Relaxed crystal structures

Gd3O4Br (P4/mmm), relaxed in r2SCAN:
{"group": "P4/mmm", "cell": {"a": 3.942, "c": 9.138}, "sites": [["Gd", "1a", 0, 0, 0], ["Gd", "2h", 0.5, 0.5, 0.2585], ["O", "4i", 0, 0.5, 0.1538], ["Br", "1b", 0, 0, 0.5]]}

Gd3O4F (I-4m2), relaxed in r2SCAN:
{"group": "I-4m2", "cell": {"a": 3.962, "c": 16.406}, "sites": [["Gd", "2a", 0, 0, 0], ["Gd", "4e", 0, 0, 0.3556], ["O", "4f", 0, 0.5, 0.0767], ["O", "4f", 0, 0.5, 0.5957], ["F", "2c", 0, 0.5, 0.25]]}

Gd2ScO4Cl (I4mm), relaxed in r2SCAN:
{"group": "I4mm", "cell": {"a": 3.898, "c": 17.576}, "sites": [["Gd", "2a", 0, 0, 0], ["Gd", "2a", 0, 0, 0.636], ["Sc", "2a", 0, 0, 0.3821], ["O", "4b", 0, 0.5, 0.0777], ["O", "4b", 0, 0.5, 0.4169], ["Cl", "2a", 0, 0, 0.2364]]}

Gd2O2ClF (Amm2), relaxed in r2SCAN:
{"group": "Amm2", "cell": {"a": 3.935, "b": 4.021, "c": 12.07}, "sites": [["Gd", "2a", 0, 0, 0], ["Gd", "2b", 0.5, 0, 0.3119], ["O", "2a", 0, 0, 0.4122], ["O", "2b", 0.5, 0, 0.8997], ["Cl", "2a", 0, 0, 0.6938], ["F", "2b", 0.5, 0, 0.1187]]}

Gd2O2(OH)Cl (Pm), relaxed in r2SCAN:
{"group": "Pm", "cell": {"a": 4.16, "b": 3.911, "c": 6.332, "beta": 105.96}, "sites": [["Gd", "1a", 0.06, 0, 0.182], ["Gd", "1b", 0.3985, 0.5, 0.8178], ["O", "1b", 0.964, 0.5, 0.9807], ["O", "1a", 0.4916, 0, 0.0215], ["O", "1b", 0.3017, 0.5, 0.4239], ["H", "1b", 0.5303, 0.5, 0.4169], ["Cl", "1a", 0.8671, 0, 0.587]]}

EuGd2O4Cl (I-4m2), relaxed in r2SCAN:
{"group": "I-4m2", "cell": {"a": 3.996, "c": 18.454}, "sites": [["Eu", "2a", 0, 0, 0], ["Gd", "4e", 0, 0, 0.3733], ["O", "4f", 0, 0.5, 0.0726], ["O", "4f", 0, 0.5, 0.5807], ["Cl", "2c", 0, 0.5, 0.25]]}

Gd3O4I (I-4m2), relaxed in BEEF-vdW:
{"group": "I-4m2", "cell": {"a": 4.079, "c": 20.135}, "sites": [["Gd", "2a", 0, 0, 0], ["Gd", "4e", 0, 0, 0.3847], ["O", "4f", 0, 0.5, 0.0664], ["O", "4f", 0, 0.5, 0.5741], ["I", "2c", 0, 0.5, 0.25]]}

Gd3O4Cl (R-3m), relaxed in r2SCAN:
{"group": "R-3m", "cell": {"a": 3.841, "c": 31.077}, "sites": [["Gd", "3a", 0, 0, 0], ["Gd", "6c", 0, 0, 0.2368], ["O", "6c", 0, 0, 0.305], ["O", "6c", 0, 0, 0.0873], ["Cl", "3b", 0, 0, 0.5]]}

Gd3O4Br (R-3m), relaxed in BEEF-vdW:
{"group": "R-3m", "cell": {"a": 3.897, "c": 32.669}, "sites": [["Gd", "3a", 0, 0, 0], ["Gd", "6c", 0, 0, 0.2404], ["O", "6c", 0, 0, 0.306], ["O", "6c", 0, 0, 0.0844], ["Br", "3b", 0, 0, 0.5]]}

Gd3O4I (R-3m), relaxed in BEEF-vdW:
{"group": "R-3m", "cell": {"a": 3.927, "c": 33.892}, "sites": [["Gd", "3a", 0, 0, 0], ["Gd", "6c", 0, 0, 0.2445], ["O", "6c", 0, 0, 0.3075], ["O", "6c", 0, 0, 0.0806], ["I", "3b", 0, 0, 0.5]]}

Gd2BiO4Cl (P4mm), relaxed in BEEF-vdW:
{"group": "P4mm", "cell": {"a": 3.942, "c": 9.288}, "sites": [["Gd", "1a", 0, 0, 0], ["Gd", "1b", 0.5, 0.5, 0.2567], ["Bi", "1b", 0.5, 0.5, 0.7199], ["O", "2c", 0.5, 0, 0.1421], ["O", "2c", 0.5, 0, 0.8335], ["Cl", "1a", 0, 0, 0.4522]]}

Gd2LuO4I (Imm2), relaxed in BEEF-vdW:
{"group": "Imm2", "cell": {"a": 4.056, "b": 4.032, "c": 19.812}, "sites": [["Gd", "2a", 0, 0, 0], ["Gd", "2a", 0, 0, 0.6187], ["Lu", "2a", 0, 0, 0.3878], ["O", "2b", 0, 0.5, 0.068], ["O", "2b", 0, 0.5, 0.4332], ["O", "2b", 0, 0.5, 0.5757], ["O", "2b", 0, 0.5, 0.9237], ["I", "2b", 0, 0.5, 0.2558]]}

CeGd2O4Cl (I-4m2), relaxed in r2SCAN:
{"group": "I-4m2", "cell": {"a": 4.032, "c": 18.546}, "sites": [["Ce", "2a", 0, 0, 0], ["Gd", "4e", 0, 0, 0.3716], ["O", "4f", 0, 0.5, 0.0745], ["O", "4f", 0, 0.5, 0.5833], ["Cl", "2c", 0, 0.5, 0.25]]}

Gd3O4I (I-4m2), relaxed in r2SCAN:
{"group": "I-4m2", "cell": {"a": 4.027, "c": 19.839}, "sites": [["Gd", "2a", 0, 0, 0], ["Gd", "4e", 0, 0, 0.3841], ["O", "4f", 0, 0.5, 0.067], ["O", "4f", 0, 0.5, 0.5735], ["I", "2c", 0, 0.5, 0.25]]}
